Relaxed structures: R-3m Bi4Se3(0001) on Im-3m Cr(111)

1 cell of Bi4Se3(0001) on 1 of Cr(111), with [11-20] along [10-1]; the film is strained by −2.4% and −2.4% in the plane and +4.2% along its normal. The learned potential PET-MAD placed the film on the substrate, for up to three pairs of terminations. DFT then relaxed up to 6 Å on each side of the interface, with the rest of the substrate held and the rest of the film rigid, and the same atoms of each slab alone.

The interface (Bi4Cr14Se3), relaxed in r2SCAN+rVV10:
21
Lattice="4.173 0 0 -2.0865 3.6139 0 0 0 38.4" pbc="T T F"
Cr 2.087 1.205 7.258
Cr 0 0 8.11
Cr 0 2.409 8.961
Cr 2.087 1.205 9.813
Cr 0 0 10.665
Cr 0 2.409 11.517
Cr 2.087 1.205 12.369
Cr 2.087 3.608 13.203
Cr 0 2.4 14.054
Cr 2.087 1.192 14.892
Cr 2.087 3.597 15.735
Cr 0 2.393 16.57
Cr 2.087 1.194 17.383
Cr 0.002 0.021 18.275
Se -0.003 2.426 19.239
Bi 2.085 2.764 21.46
Se 0.003 3.073 23.493
Bi 0.003 0.712 25.348
Se 2.091 1.918 26.9
Bi -0.001 3.124 29.654
Bi -0.002 0.715 31.456

The strained slab of R-3m Bi4Se3(0001) alone (Bi4Se3), relaxed in r2SCAN+rVV10:
7
Lattice="4.173 0 0 -2.0865 3.6139 0 0 0 25.6" pbc="T T F"
Se -0.003 0.727 7.075
Bi 2.086 1.931 8.598
Se -0.002 3.135 10.529
Bi -0.005 0.723 12.413
Se 2.082 1.93 13.966
Bi -0.01 3.136 16.719
Bi -0.011 0.727 18.522

The interface (Bi4Cr14Se3), relaxed in r2SCAN+rVV10:
21
Lattice="4.173 0 0 -2.0865 3.6139 0 0 0 38.4" pbc="T T F"
Cr 2.087 1.205 7.17
Cr 0 0 8.021
Cr 0 2.409 8.873
Cr 2.087 1.205 9.725
Cr 0 0 10.577
Cr 0 2.409 11.429
Cr 2.087 1.205 12.28
Cr 0 0 13.131
Cr 0.001 2.409 13.988
Cr 2.088 1.204 14.838
Cr -2.085 3.613 15.689
Cr 0.003 2.407 16.533
Cr 2.09 1.202 17.372
Cr -2.084 3.612 18.207
Bi 0.003 2.406 19.576
Bi 2.082 3.613 21.585
Se 2.013 1.203 24.293
Bi -0.071 2.403 25.884
Se 2.017 3.612 27.752
Bi 2.017 1.205 29.698
Se -0.071 2.409 31.221

The strained slab of R-3m Bi4Se3(0001) alone (Bi4Se3), relaxed in r2SCAN+rVV10:
7
Lattice="4.173 0 0 -2.0865 3.6139 0 0 0 25.6" pbc="T T F"
Bi -0.087 2.405 7.086
Bi 2.01 3.603 8.864
Se 2.01 1.198 11.62
Bi -0.074 2.399 13.184
Se 2.014 3.608 15.051
Bi 2.013 1.201 16.998
Se -0.075 2.405 18.52
